Relaxed crystal structures

SrHgF4 (C2/c), relaxed in r2SCAN:
{"group": "C2/c", "cell": {"a": 12.598, "b": 5.736, "c": 5.738, "beta": 115.98}, "sites": [["Sr", "4e", 0, 0.2476, 0.25], ["Hg", "4c", 0.25, 0.25, 0], ["F", "8f", 0.1246, 0.4691, 0.0876], ["F", "8f", 0.1267, 0.0276, 0.6483]]}

SrSnF4 (P4/nmm), relaxed in r2SCAN:
{"group": "P4/nmm", "origin": 2, "cell": {"a": 4.253, "c": 10.559}, "sites": [["Sr", "2c", 0.25, 0.25, 0.1196], ["Sn", "2c", 0.75, 0.75, 0.3642], ["F", "2a", 0.75, 0.25, 0], ["F", "4f", 0.75, 0.25, 0.2978], ["F", "2c", 0.75, 0.75, 0.1686]]}

SrPb2F6 (P-3m1), relaxed in r2SCAN:
{"group": "P-3m1", "cell": {"a": 4.157, "c": 10.181}, "sites": [["Sr", "1a", 0, 0, 0], ["Pb", "2d", "1/3", "2/3", 0.3307], ["F", "2d", "1/3", "2/3", 0.0792], ["F", "2c", 0, 0, 0.245], ["F", "2d", "1/3", "2/3", 0.5841]]}

SrHg2F4 (R-3m), relaxed in r2SCAN:
{"group": "R-3m", "cell": {"a": 4.107, "c": 26.92}, "sites": [["Sr", "3a", 0, 0, 0], ["Hg", "6c", 0, 0, 0.4525], ["F", "6c", 0, 0, 0.3658], ["F", "6c", 0, 0, 0.0898]]}

SrPoF4 (I4/mcm), relaxed in r2SCAN:
{"group": "I4/mcm", "cell": {"a": 5.76, "c": 12.416}, "sites": [["Sr", "4a", 0, 0, 0.25], ["Po", "4d", 0, 0.5, 0], ["F", "16l", 0.1672, 0.6672, 0.1455]]}

SrPoF6 (R-3), relaxed in PBEsol:
{"group": "R-3", "cell": {"a": 7.166, "c": 7.488}, "sites": [["Po", "3a", 0, 0, 0], ["Sr", "3b", 0, 0, 0.5], ["F", "18f", 0.1924, 0.2455, 0.192]]}

Tl2SrF4 (P-3m1), relaxed in r2SCAN:
{"group": "P-3m1", "cell": {"a": 4.167, "c": 9.725}, "sites": [["Sr", "1a", 0, 0, 0], ["Tl", "2d", "1/3", "2/3", 0.3391], ["F", "2d", "1/3", "2/3", 0.0833], ["F", "2c", 0, 0, 0.2548]]}

SrPbF6 (R-3), relaxed in r2SCAN:
{"group": "R-3", "cell": {"a": 7.17, "c": 7.298}, "sites": [["Pb", "3a", 0, 0, 0], ["Sr", "3b", 0, 0, 0.5], ["F", "18f", 0.1855, 0.242, 0.1863]]}

SrPbF6 (R-3), relaxed in PBEsol:
{"group": "R-3", "cell": {"a": 7.186, "c": 7.296}, "sites": [["Pb", "3a", 0, 0, 0], ["Sr", "3b", 0, 0, 0.5], ["F", "18f", 0.1836, 0.2425, 0.1876]]}

SrHgF4 (I4/mcm), relaxed in PBEsol:
{"group": "I4/mcm", "cell": {"a": 5.73, "c": 11.282}, "sites": [["Sr", "4a", 0, 0, 0.25], ["Hg", "4d", 0, 0.5, 0], ["F", "16l", 0.2176, 0.7176, 0.1255]]}
